Relaxed point defects in TaNbO4 (I41/a)

Each is one defect in a periodic cell, named by the atoms that it adds and removes. Nearby atoms may have rearranged, and its site needn't be the most stable one. Unless it was free, the lattice is the bulk crystal's, which may come from another functional.

One interstitial O atom (Nb16O65Ta16, charge +4), loosely relaxed in r2SCAN:
97
Lattice="-6.8409 -6.8409 -3.0058 -6.8409 6.8409 -3.0058 0 0 -12.0232" pbc="T T T"
Ta -11.944 -1.569 -16.647
O -12.06 0.387 -16.497
O -10.647 -1.706 -15.096
O -7.251 -5.001 -15.025
O -10.14 1.605 -15.009
Nb -8.671 -2.027 -14.924
O -7.142 1.644 -14.91
O -6.6 5.116 -14.881
Nb -5.148 -1.849 -13.679
Ta -8.651 1.534 -13.677
O -8.667 -0.439 -13.464
O -11.971 0.074 -13.518
O -5.161 0.245 -13.505
O -8.613 3.606 -13.492
O -5.142 3.166 -13.44
O -5.212 -3.831 -13.251
O -8.395 -3.003 -13.191
O -3.095 1.375 -12.307
Ta -8.515 5.159 -12.27
O -7.213 1.467 -12.232
Ta -5.106 1.685 -12.156
Nb -1.755 -1.744 -12.114
Nb -11.821 1.644 -12.056
O -6.541 5.123 -12.08
O -7.288 -5.151 -12.004
O -10.528 -1.697 -11.977
O -3.757 -1.711 -11.993
O -6.525 -1.606 -11.962
O -9.799 1.736 -11.955
Ta -5.366 -5.261 -11.779
Ta -8.477 -1.608 -11.724
O -6.222 2.872 -10.682
O -4.002 2.9 -10.729
O -5.125 -3.682 -10.559
Nb -2.021 1.944 -10.595
Nb -8.202 1.975 -10.574
O -8.633 3.906 -10.573
O -8.559 -3.147 -10.484
Ta -5.075 -1.664 -10.511
O -1.78 -0.205 -10.53
O -8.521 -0.12 -10.458
O -11.916 0.189 -10.471
O -5.138 0.4 -10.546
Nb -5.15 4.711 -10.504
O -6.568 -1.688 -9.26
Ta -11.871 1.716 -9.25
O -6.974 -5.153 -9.053
O -10.611 -1.717 -9.082
O -3.753 -1.65 -9.057
Nb -5.099 1.977 -9.11
O -9.868 1.833 -9.047
O -6.548 5.224 -9.004
Nb -8.56 -1.657 -8.871
O -7.26 1.741 -8.848
O -3.126 1.743 -8.84
O -1.744 -0.345 -7.737
O -5.247 0.404 -7.564
Ta -5.129 4.965 -7.62
O -5.128 -3.644 -7.519
O -8.595 -3.247 -7.472
Nb -11.99 -1.523 -7.464
Nb -5.342 -1.535 -7.541
O -11.989 0.443 -7.544
O -8.54 3.829 -7.512
O -8.7 -0.117 -7.421
Ta -8.675 1.862 -7.402
O -5.218 3.033 -7.361
Ta -1.74 1.623 -7.311
Ta -8.431 -1.719 -6.223
O -7.218 1.692 -6.072
O -3.325 1.694 -6.094
O -6.472 5.113 -6.119
O -7.054 -5.122 -6.017
O -10.5 -1.682 -5.977
O -3.793 -1.583 -5.992
Nb -1.859 -1.408 -6.006
O -10.081 1.81 -6.006
O -6.496 -1.736 -5.852
Ta -5.246 1.684 -5.772
Ta -8.43 5.055 -5.794
Ta -8.505 -5.072 -4.659
O -5.094 -3.788 -4.698
O -8.599 -3.103 -4.681
Nb -1.713 1.564 -4.686
O -8.587 -0.452 -4.53
O -5.19 0.157 -4.478
O -5.215 3.24 -4.529
O -8.495 3.533 -4.524
Nb -8.624 1.475 -4.405
Ta -5.119 -1.848 -4.264
O -1.673 -0.4 -4.282
O -6.741 -1.831 -3.089
Nb -5.116 1.713 -3.09
Nb -5.249 -4.815 -2.956
O -3.54 -1.753 -3.031
O -3.118 1.684 -2.962
O -1.524 -0.238 -1.555

One interstitial O atom (Nb16O65Ta16, charge -2), loosely relaxed in r2SCAN:
97
Lattice="-6.8409 -6.8409 -3.0058 -6.8409 6.8409 -3.0058 0 0 -12.0232" pbc="T T T"
O -12.036 0.126 -16.511
O -10.687 -1.744 -15.11
O -6.973 1.772 -15.022
Nb -8.623 4.824 -14.982
Nb -8.73 -1.656 -14.862
O -10.137 1.713 -14.847
Nb -5.141 -1.625 -13.736
Ta -8.539 2.061 -13.66
O -8.517 -0.079 -13.525
O -11.914 0.349 -13.538
O -5.161 0.319 -13.461
O -4.992 2.993 -13.503
O -7.399 3.949 -13.469
Ta -5.476 4.887 -13.494
O -5.195 -3.616 -13.403
O -8.507 -3.233 -13.418
Nb -11.893 -1.578 -13.347
O -9.588 3.86 -13.326
Ta -5.223 -5.187 -12.183
Ta -8.363 -1.633 -12.195
O -3.73 -1.688 -12.109
O -3.213 1.585 -12.119
O -7.162 1.694 -12.073
O -7.189 -5.199 -11.999
O -9.892 1.668 -12.034
Ta -8.518 5.11 -11.994
O -10.359 -1.722 -11.898
O -6.449 -1.694 -11.946
Nb -11.825 1.708 -11.855
Ta -5.24 1.659 -11.881
O -6.477 5.358 -11.856
Nb -1.675 1.617 -10.692
O -5.105 3.231 -10.674
O -8.508 3.604 -10.748
O -5.247 -3.803 -10.58
O -8.488 -3.074 -10.564
O -1.595 -0.4 -10.59
O -5.147 0.149 -10.586
O -8.504 -0.322 -10.536
Ta -8.518 -4.987 -10.417
Ta -4.999 -1.903 -10.367
O -11.965 0.153 -10.429
Nb -8.513 1.609 -10.341
O -6.985 -5.191 -9.186
O -10.554 -1.733 -9.216
Nb -4.989 1.713 -9.191
O -6.597 -1.69 -9.105
O -3.631 -1.281 -8.963
O -3.033 1.695 -8.981
O -6.642 5.042 -8.979
O -10.067 1.745 -8.918
O -6.971 1.811 -8.895
Nb -8.617 -1.701 -8.794
Nb -8.479 -5.156 -7.703
Ta -5.104 4.989 -7.705
Nb -5.148 -1.597 -7.642
O -1.669 -0.234 -7.59
O -11.845 0.326 -7.576
Ta -8.523 1.857 -7.646
Nb -11.566 -1.6 -7.485
O -5.184 0.388 -7.457
O -5.067 3.064 -7.451
O -5.122 -3.59 -7.363
O -8.471 -0.086 -7.385
O -8.503 3.811 -7.434
O -8.514 -3.262 -7.311
Nb -1.836 -1.76 -6.215
Ta -5.228 -5.153 -6.145
Ta -8.603 -1.649 -6.115
O -3.185 1.664 -6.09
O -9.906 1.792 -6.073
O -6.611 -1.711 -5.972
O -7.167 1.791 -5.979
O -6.41 5.136 -6.042
Ta -8.343 5.27 -6.016
O -7.171 -5.247 -5.935
O -3.749 -1.766 -5.945
Ta -5.251 1.711 -5.888
Nb -11.837 1.694 -5.84
O -10.636 -1.746 -5.719
O -5.129 0.149 -4.692
O -8.52 3.772 -4.713
O -5.159 -3.775 -4.573
O -4.991 3.206 -4.574
O -8.608 -3.141 -4.541
O -1.641 -0.35 -4.542
O -8.632 -0.243 -4.498
Ta -8.553 -5.04 -4.4
Ta -5.183 -1.841 -4.377
Nb -8.608 1.763 -4.291
O -7.014 -5.165 -3.157
O -6.359 5.193 -3.178
O -6.728 -1.75 -3.139
O -3.586 -1.692 -3.108
Nb -5.005 1.605 -3.138
O -3.015 1.566 -2.993
O -1.664 -0.397 -1.49

One interstitial O atom (Nb16O65Ta16, charge +1, atomic moments summing to 0.9 μB), loosely relaxed in r2SCAN:
97
Lattice="-6.8409 -6.8409 -3.0058 -6.8409 6.8409 -3.0058 0 0 -12.0232" pbc="T T T"
O -11.887 0.455 -16.423
O -10.691 -1.665 -15.136
O -10.033 1.774 -15.001
Nb -8.699 -1.76 -14.862
O -6.993 1.76 -14.912
Nb -5.132 -1.875 -13.745
Ta -8.526 1.773 -13.687
O -5.173 0.212 -13.578
O -8.505 -3.352 -13.519
O -11.904 0.206 -13.495
O -5.17 3.225 -13.538
O -8.529 3.812 -13.549
O -8.49 -0.192 -13.426
Ta -5.444 5.378 -13.427
O -5.152 -3.82 -13.266
Ta -5.225 1.71 -12.318
Ta -8.347 -1.791 -12.196
O -3.708 -1.777 -12.187
O -3.207 1.628 -12.127
O -9.873 1.753 -12.128
O -7.166 1.778 -12.063
O -7.147 -5.151 -11.968
Nb -1.654 -1.419 -11.958
O -10.299 -1.756 -11.924
O -6.377 -1.688 -11.922
Nb -11.82 1.726 -11.903
O -6.533 4.883 -11.828
Ta -5.224 -5.116 -11.718
O -4.982 2.997 -10.782
Ta -4.805 -1.469 -10.564
O -8.468 -0.347 -10.584
O -5.201 0.435 -10.604
Nb -1.689 1.327 -10.607
O -8.652 3.676 -10.617
O -5.062 -3.59 -10.508
O -8.444 -3.104 -10.507
O -11.977 0.144 -10.534
Ta -8.546 -5.033 -10.368
O -2.814 -0.554 -10.406
O -0.577 -0.536 -10.402
Nb -8.557 1.567 -10.42
Nb -5.066 4.956 -10.328
O -6.989 -5.172 -9.161
O -10.519 -1.685 -9.241
O -6.427 -1.593 -9.13
Nb -4.997 2.022 -9.056
Ta -1.746 -1.711 -8.957
O -7.019 1.835 -9.015
O -3.07 1.754 -8.975
O -6.7 5.127 -8.996
O -10.077 1.732 -8.949
O -3.888 -1.841 -8.817
Nb -8.548 -1.71 -8.825
Ta -5.083 4.967 -7.766
O -1.718 -0.195 -7.732
Ta -8.535 1.769 -7.703
Nb -11.603 -1.556 -7.551
O -11.846 0.385 -7.535
O -5.217 0.402 -7.481
O -8.513 3.762 -7.527
O -5.296 -3.633 -7.437
O -8.534 -3.327 -7.41
Nb -5.415 -1.55 -7.442
O -8.509 -0.118 -7.344
O -5.103 3.045 -7.324
Ta -5.234 -5.19 -6.223
Ta -8.648 -1.753 -6.153
Nb -1.846 -1.63 -6.155
O -3.249 1.659 -6.108
O -7.171 1.825 -6.065
O -3.84 -1.674 -6.021
O -9.877 1.889 -6.047
Ta -8.336 4.992 -6
O -6.377 5.111 -6.037
O -7.16 -5.243 -5.942
O -6.611 -1.716 -5.859
O -10.653 -1.627 -5.786
Ta -5.239 1.683 -5.793
O -5.147 -3.802 -4.715
Nb -1.68 1.555 -4.682
O -8.619 -3.187 -4.553
O -8.593 -0.291 -4.571
O -4.975 3.238 -4.582
O -5.139 0.147 -4.52
Ta -8.517 -5.133 -4.378
O -1.677 -0.4 -4.395
Nb -8.502 1.605 -4.393
O -8.435 3.839 -4.44
Ta -5.145 -1.877 -4.29
O -7.001 -5.088 -3.077
O -3.522 -1.778 -3.061
O -6.743 -1.728 -3.134
Nb -4.975 1.721 -3.128
O -6.345 5.121 -3.15
Nb -5.005 -4.82 -2.959
O -3.026 1.613 -2.927
O -1.625 -0.349 -1.657

One interstitial O atom (Nb16O65Ta16, charge +3, atomic moments summing to 0.9 μB), loosely relaxed in r2SCAN:
97
Lattice="-6.8409 -6.8409 -3.0058 -6.8409 6.8409 -3.0058 0 0 -12.0232" pbc="T T T"
Ta -11.919 -1.564 -16.652
O -12.058 0.389 -16.494
O -10.637 -1.711 -15.108
Nb -8.564 5.097 -15.133
O -7.254 -5.001 -15.023
O -10.145 1.593 -15.005
Nb -8.673 -2.028 -14.919
O -7.142 1.642 -14.914
O -6.597 5.108 -14.839
Nb -5.14 -1.848 -13.68
Ta -8.65 1.535 -13.677
O -8.652 -0.439 -13.463
O -11.974 0.084 -13.504
O -5.16 0.25 -13.502
O -8.627 3.599 -13.497
O -5.136 3.167 -13.449
O -5.206 -3.832 -13.247
O -8.372 -3.01 -13.195
O -3.094 1.37 -12.317
Ta -8.489 5.159 -12.277
O -7.213 1.473 -12.237
Ta -5.108 1.704 -12.149
O -6.547 5.136 -12.097
O -7.288 -5.158 -11.999
O -10.445 -1.73 -11.966
O -3.743 -1.709 -12.002
O -6.502 -1.608 -11.97
Nb -11.816 1.658 -12.045
O -9.796 1.729 -11.955
Ta -5.369 -5.256 -11.775
Ta -8.455 -1.614 -11.709
O -6.218 2.857 -10.682
O -4 2.872 -10.738
O -5.123 -3.679 -10.561
Nb -2.032 1.945 -10.593
Nb -8.193 1.981 -10.571
O -8.645 3.901 -10.59
O -8.527 -3.159 -10.469
Ta -5.053 -1.645 -10.523
O -1.788 -0.203 -10.534
O -8.5 -0.112 -10.454
O -11.915 0.183 -10.494
O -5.131 0.403 -10.548
Nb -5.143 4.746 -10.447
O -6.549 -1.678 -9.262
Ta -11.877 1.707 -9.255
O -6.968 -5.159 -9.052
O -10.62 -1.723 -9.08
O -3.767 -1.647 -9.058
Nb -5.101 1.998 -9.096
O -9.873 1.828 -9.048
O -6.649 5.177 -8.98
Nb -8.568 -1.656 -8.878
O -7.263 1.754 -8.837
O -3.126 1.757 -8.828
O -1.764 -0.345 -7.746
Ta -5.128 4.968 -7.686
O -5.134 -3.642 -7.517
O -8.588 -3.249 -7.478
Nb -12.024 -1.527 -7.485
Nb -5.361 -1.531 -7.528
O -12.002 0.443 -7.543
O -5.252 0.407 -7.549
O -8.575 3.822 -7.497
O -8.706 -0.114 -7.425
Ta -8.684 1.867 -7.401
Ta -1.741 1.619 -7.302
O -5.22 3.04 -7.349
Ta -8.431 -1.717 -6.233
O -7.223 1.69 -6.069
O -3.33 1.699 -6.087
O -6.466 5.112 -6.147
O -7.054 -5.124 -6.022
O -10.505 -1.68 -6.004
O -3.816 -1.6 -5.995
Nb -1.859 -1.392 -6.01
O -10.091 1.795 -6.001
O -6.496 -1.738 -5.842
Ta -5.251 1.688 -5.768
Ta -8.41 5.054 -5.789
O -5.098 -3.791 -4.702
O -8.595 -3.097 -4.688
Nb -1.712 1.562 -4.687
Ta -8.51 -5.065 -4.65
O -8.589 -0.453 -4.542
O -5.191 0.153 -4.478
O -5.234 3.239 -4.512
O -8.513 3.521 -4.528
Nb -8.629 1.474 -4.402
Ta -5.112 -1.854 -4.26
O -1.695 -0.398 -4.278
O -6.739 -1.824 -3.09
Nb -5.114 1.705 -3.089
Nb -5.25 -4.812 -2.957
O -3.534 -1.746 -3.018
O -3.117 1.696 -2.967
O -1.525 -0.222 -1.566

Ta in place of one Nb atom (Nb15O64Ta17, charge +2), loosely relaxed in r2SCAN:
96
Lattice="-6.8409 -6.8409 -3.0058 -6.8409 6.8409 -3.0058 0 0 -12.0232" pbc="T T T"
O -11.965 0.39 -16.546
O -7.054 -5.14 -15.073
O -10.61 -1.649 -15.083
O -10.063 1.723 -15.009
Nb -8.662 -1.717 -14.865
O -6.994 1.782 -14.853
O -6.668 5.193 -14.894
Ta -8.559 1.85 -13.656
Nb -5.146 -1.59 -13.645
O -11.968 0.326 -13.613
O -5.153 0.309 -13.577
Ta -5.121 5.038 -13.642
O -5.138 -3.833 -13.55
O -5.131 3.136 -13.469
O -8.548 3.785 -13.48
O -8.61 -3.25 -13.381
Nb -11.981 -1.653 -13.35
O -8.538 -0.171 -13.443
Ta -8.429 -1.699 -12.161
Nb -1.827 -1.715 -12.201
O -3.286 1.683 -12.233
O -9.931 1.716 -12.095
O -7.183 1.697 -12.084
O -6.479 5.223 -12.091
O -7.194 -5.133 -12.033
Ta -5.281 -5.13 -11.975
O -6.482 -1.786 -11.985
O -3.789 -1.78 -11.998
O -10.445 -1.699 -11.925
Nb -11.861 1.702 -11.864
Ta -5.253 1.709 -11.915
Ta -8.417 5.152 -11.908
O -5.16 0.162 -10.664
Nb -1.799 1.602 -10.711
O -5.161 3.249 -10.687
O -8.521 3.596 -10.688
O -5.124 -3.752 -10.602
O -8.559 -3.071 -10.583
O -8.535 -0.341 -10.578
O -1.777 -0.339 -10.481
Ta -8.575 -4.995 -10.39
Ta -5.123 -1.778 -10.37
O -11.981 0.171 -10.436
Nb -8.568 1.604 -10.364
O -7 -5.12 -9.191
Nb -5.014 1.709 -9.211
O -6.664 -1.755 -9.133
O -10.608 -1.69 -9.063
O -3.599 -1.73 -9.099
Nb -8.674 -1.716 -8.856
O -10.109 1.712 -8.899
O -7.018 1.727 -8.926
O -3.092 1.701 -8.943
O -6.673 5.121 -8.879
Nb -5.135 -1.597 -7.672
Ta -8.549 1.838 -7.666
O -1.7 -0.171 -7.616
Ta -5.127 4.981 -7.636
O -5.122 0.34 -7.482
O -11.983 0.36 -7.497
O -5.124 3.053 -7.484
O -8.558 3.764 -7.464
O -5.149 -3.618 -7.4
O -8.526 -3.242 -7.371
O -8.532 -0.17 -7.422
Nb -11.975 -1.672 -7.336
Ta -5.252 -5.158 -6.18
Nb -1.824 -1.722 -6.19
Ta -8.424 -1.694 -6.141
O -7.179 1.699 -6.094
O -3.238 1.709 -6.089
O -6.489 5.158 -6.055
O -6.476 -1.708 -5.952
O -3.775 -1.746 -5.955
Ta -11.828 1.705 -6.023
O -9.918 1.703 -6.028
O -7.173 -5.143 -5.945
O -10.43 -1.623 -5.899
Ta -5.262 1.684 -5.911
Ta -8.42 5.141 -5.893
Nb -1.678 1.599 -4.68
O -5.139 3.26 -4.739
O -8.492 3.599 -4.654
O -8.562 -3.07 -4.574
O -5.14 -3.801 -4.477
O -8.486 -0.338 -4.545
O -1.738 -0.341 -4.464
O -5.123 0.197 -4.537
Ta -8.553 -4.999 -4.391
Ta -5.123 -1.779 -4.38
Nb -8.488 1.598 -4.337
Nb -5.015 1.795 -3.188
O -6.652 -1.811 -3.126
O -3.623 -1.782 -3.074
O -3.079 1.747 -2.98
O -1.722 -0.175 -1.617

Ta in place of one Nb atom (Nb15O64Ta17, charge +4), loosely relaxed in r2SCAN:
96
Lattice="-6.8409 -6.8409 -3.0058 -6.8409 6.8409 -3.0058 0 0 -12.0232" pbc="T T T"
O -12.014 0.367 -16.55
Nb -8.609 4.854 -15.06
O -7.136 -5.175 -15.047
O -10.62 -1.618 -15.027
O -10.117 1.688 -15.022
Nb -8.647 -1.677 -14.926
O -6.944 1.783 -14.87
Ta -8.539 1.844 -13.704
O -12.035 0.324 -13.558
Ta -5.112 5.022 -13.625
O -5.181 -3.847 -13.543
O -8.744 -3.238 -13.538
Nb -5.146 -1.574 -13.526
O -8.592 -0.168 -13.487
O -5.125 0.307 -13.549
O -5.081 3.129 -13.429
O -8.545 3.785 -13.344
Ta -8.486 -1.714 -12.212
O -3.217 1.645 -12.25
O -3.787 -1.852 -12.075
O -6.502 -1.796 -12.056
O -9.925 1.736 -12.126
O -7.157 1.685 -12.091
O -6.489 5.242 -12.124
Ta -5.272 -5.164 -11.954
O -7.235 -5.125 -12.041
O -10.494 -1.696 -11.987
Ta -5.213 1.701 -11.891
Nb -11.84 1.721 -11.839
Ta -8.411 5.175 -11.831
O -5.153 0.107 -10.694
O -5.195 3.248 -10.659
O -5.149 -3.756 -10.61
O -8.559 -3.035 -10.618
O -8.535 -0.367 -10.609
O -1.826 -0.416 -10.567
Nb -1.871 1.543 -10.568
O -8.541 3.604 -10.631
Ta -5.11 -1.8 -10.365
O -11.963 0.169 -10.435
Nb -8.574 1.59 -10.409
Nb -5.216 5.175 -10.371
Ta -8.557 -4.958 -10.341
Nb -5.016 1.666 -9.221
O -6.989 -5.089 -9.135
O -6.637 -1.765 -9.129
O -10.573 -1.689 -9.057
O -3.6 -1.724 -9.088
Nb -8.639 -1.73 -8.87
O -10.091 1.695 -8.885
O -7.031 1.727 -8.945
O -3.077 1.704 -8.874
O -6.631 5.144 -8.763
Nb -8.528 -5.119 -7.673
Nb -5.121 -1.628 -7.675
Ta -8.542 1.849 -7.662
O -1.711 -0.122 -7.569
Ta -5.07 4.974 -7.594
O -11.985 0.336 -7.48
O -5.13 0.313 -7.473
O -5.113 3.054 -7.498
O -8.605 3.794 -7.462
O -8.498 -0.168 -7.431
O -5.162 -3.615 -7.336
O -8.502 -3.18 -7.278
Nb -11.911 -1.688 -7.307
Ta -5.225 -5.176 -6.151
Nb -1.701 -1.689 -6.185
Ta -8.459 -1.613 -6.082
O -7.18 1.747 -6.092
O -3.238 1.731 -6.069
O -3.727 -1.744 -5.962
Ta -11.861 1.697 -5.993
O -9.948 1.701 -6.047
Ta -8.388 5.249 -6.025
O -6.493 5.168 -6.017
O -7.177 -5.23 -5.932
O -6.483 -1.695 -5.928
Ta -5.265 1.676 -5.933
O -10.397 -1.6 -5.832
O -5.107 3.246 -4.753
O -8.602 3.741 -4.778
Ta -5.078 -1.787 -4.568
O -5.171 -3.795 -4.476
O -8.475 -3.093 -4.509
O -8.401 -0.274 -4.497
O -1.796 -0.29 -4.477
O -5.113 0.213 -4.532
Ta -8.528 -5.039 -4.422
Nb -8.515 1.759 -4.335
Nb -5.015 1.817 -3.177
O -6.447 -1.756 -3.02
O -3.812 -1.739 -3.018
O -3.046 1.723 -2.945
O -6.652 5.108 -2.93
O -1.741 -0.37 -1.52

Ta in place of one O atom (Nb16O63Ta17, charge +1), loosely relaxed in r2SCAN:
96
Lattice="-6.8409 -6.8409 -3.0058 -6.8409 6.8409 -3.0058 0 0 -12.0232" pbc="T T T"
O -11.928 0.115 -16.416
O -7.02 -5.225 -15.097
O -10.579 -1.952 -15.071
Ta -10.261 0.157 -15.05
O -7.08 1.785 -15.027
Nb -8.787 4.852 -15.003
Nb -8.391 -1.841 -14.859
Ta -5.151 4.895 -13.772
Ta -8.587 1.923 -13.685
O -5.292 -3.506 -13.573
O -8.766 -0.135 -13.559
O -5.219 0.417 -13.586
O -11.889 0.456 -13.596
Nb -12.058 -1.598 -13.521
Nb -5.46 -1.49 -13.519
O -8.551 -3.322 -13.355
O -5.215 2.995 -13.364
O -8.506 3.835 -13.297
Ta -5.384 -4.957 -12.197
Ta -8.408 -1.694 -12.235
O -3.279 1.633 -12.181
O -6.447 5.178 -12.185
O -3.874 -1.703 -12.059
O -7.178 1.556 -12.109
O -9.886 1.815 -12.051
O -7.262 -5.244 -11.985
O -10.504 -1.639 -12.047
O -6.492 -1.701 -11.786
Ta -5.269 1.659 -11.824
Ta -8.354 5.192 -11.754
O -4.996 -3.746 -10.689
O -8.61 -3.027 -10.712
Nb -1.767 1.543 -10.683
Ta -11.83 -1.606 -10.586
O -5.292 3.206 -10.557
O -8.432 3.574 -10.582
O -8.571 -0.41 -10.546
O -1.752 -0.413 -10.495
O -5.125 0.128 -10.532
O -11.887 0.39 -10.424
Nb -8.506 1.55 -10.388
Ta -8.567 -4.968 -10.318
Ta -5.061 -1.836 -10.242
Nb -4.984 1.69 -9.163
O -6.932 -4.994 -9.139
O -6.674 -1.851 -9.062
Nb -8.434 5.132 -9.147
Nb -8.618 -1.967 -8.956
O -10.595 -1.756 -9.022
O -3.482 -1.698 -9.013
O -10.042 1.634 -8.957
Nb -4.988 -4.841 -8.897
O -7 1.67 -8.873
O -3.069 1.696 -8.914
O -6.51 5.26 -8.76
Nb -8.548 -4.981 -7.708
Nb -5.065 -1.897 -7.677
Ta -8.527 1.724 -7.654
O -5.133 0.167 -7.581
O -8.527 -0.355 -7.467
O -1.696 -0.116 -7.455
O -5.137 3.2 -7.533
O -8.53 3.713 -7.452
O -11.944 0.189 -7.407
O -5.096 -3.834 -7.166
O -8.508 -3.047 -7.215
Ta -5.264 1.632 -6.301
O -7.198 1.615 -6.055
O -9.861 1.737 -6.125
O -6.509 5.229 -6.073
O -7.152 -5.223 -5.989
O -3.651 -1.739 -6.014
O -6.456 -1.644 -5.973
O -3.297 1.746 -6.049
O -10.373 -1.719 -5.949
Ta -8.411 -1.585 -5.901
Nb -11.791 1.707 -5.798
Ta -5.237 -5.232 -5.712
O -5.249 3.014 -4.817
O -8.645 3.892 -4.758
O -8.435 -3.177 -4.561
Ta -4.943 -1.596 -4.568
O -5.089 0.391 -4.635
O -5.114 -3.699 -4.484
O -1.768 -0.189 -4.542
O -8.738 -0.26 -4.425
Nb -8.664 1.942 -4.368
Nb -5.14 4.944 -4.296
O -6.451 -1.606 -3.288
Ta -1.582 -1.544 -3.155
O -3.767 -1.596 -3.066
Nb -5.037 1.98 -3.1
O -3.102 1.775 -2.967
O -6.761 5.001 -3.011
O -1.744 -0.347 -1.581
Ta -1.706 1.696 -1.376

Ta in place of one O atom (Nb16O63Ta17, charge +3), loosely relaxed in r2SCAN:
96
Lattice="-6.8409 -6.8409 -3.0058 -6.8409 6.8409 -3.0058 0 0 -12.0232" pbc="T T T"
O -11.914 0.126 -16.427
O -10.576 -1.781 -15.036
Nb -8.625 -1.76 -14.867
O -7.041 1.647 -14.918
O -10.054 1.741 -14.932
O -6.66 5.083 -14.865
Nb -5.17 -1.59 -13.675
Ta -8.538 1.915 -13.589
Ta -5.102 4.976 -13.638
O -11.846 0.44 -13.482
O -5.118 0.353 -13.479
O -5.132 3.029 -13.454
O -5.137 -3.596 -13.438
O -8.408 -3.309 -13.415
O -8.789 -0.195 -13.402
O -8.61 3.792 -13.438
Nb -11.991 -1.65 -13.346
Ta -5.239 -5.147 -12.203
Ta -8.28 -1.808 -12.171
Nb -1.822 -1.711 -12.205
O -7.151 1.69 -12.054
O -3.18 1.695 -12.079
O -6.475 5.136 -12.05
O -10.377 -1.936 -11.95
O -3.752 -1.643 -11.979
Ta -10.333 0.222 -11.999
O -7.143 -5.165 -11.939
O -6.419 -1.59 -11.925
Ta -5.178 1.687 -11.908
Ta -8.408 5.206 -11.888
O -5.109 -3.655 -10.751
O -8.778 -0.334 -10.676
Nb -1.604 1.566 -10.702
O -5.145 3.201 -10.687
O -8.445 -3.095 -10.606
Nb -8.646 1.725 -10.594
O -8.676 3.676 -10.646
O -1.649 -0.348 -10.489
O -11.827 0.324 -10.507
O -5.138 0.282 -10.507
Ta -8.548 -5.014 -10.38
Ta -5.089 -1.729 -10.309
O -6.732 -1.613 -9.179
O -10.637 -1.763 -9.086
O -3.546 -1.557 -9.079
Nb -5.013 1.801 -9.085
O -7.029 -5.108 -9.041
Nb -5.137 -4.55 -8.996
O -7.198 1.701 -8.994
O -3.087 1.757 -9.023
Ta -12.043 1.606 -8.949
O -9.912 1.7 -8.915
O -6.694 5.147 -8.882
Nb -8.667 -1.759 -8.848
Nb -5.149 -1.689 -7.684
O -1.661 -0.118 -7.639
Ta -5.155 4.977 -7.631
O -8.585 -0.206 -7.459
O -11.889 0.262 -7.541
O -5.201 0.35 -7.536
Ta -8.5 1.826 -7.533
O -8.558 3.768 -7.499
O -8.533 -3.266 -7.357
O -5.288 3.044 -7.429
O -5.055 -3.675 -7.207
Nb -1.836 -1.622 -6.165
O -3.287 1.742 -6.167
Ta -8.42 -1.708 -6.145
O -6.494 5.196 -6.077
O -7.105 -5.19 -6.026
O -6.487 -1.72 -5.959
O -3.783 -1.641 -5.966
O -7.213 1.646 -6.024
O -9.891 1.7 -6.048
O -10.433 -1.765 -5.916
Ta -5.23 1.618 -5.896
Ta -8.423 5.117 -5.895
Nb -11.864 1.671 -5.825
Nb -1.765 1.595 -4.686
O -5.231 3.181 -4.696
O -5.057 -3.81 -4.558
O -8.532 -3.104 -4.572
O -5.16 0.158 -4.556
O -8.517 3.574 -4.643
O -8.57 -0.357 -4.541
Ta -8.537 -5.026 -4.407
Ta -5.101 -1.842 -4.407
O -1.76 -0.339 -4.424
Nb -8.569 1.573 -4.302
Nb -5.144 5.108 -4.321
O -6.967 -5.162 -3.225
O -6.642 -1.756 -3.212
Nb -5.009 1.726 -3.155
O -3.63 -1.736 -3.069
O -3.09 1.706 -2.939
O -1.694 -0.191 -1.634
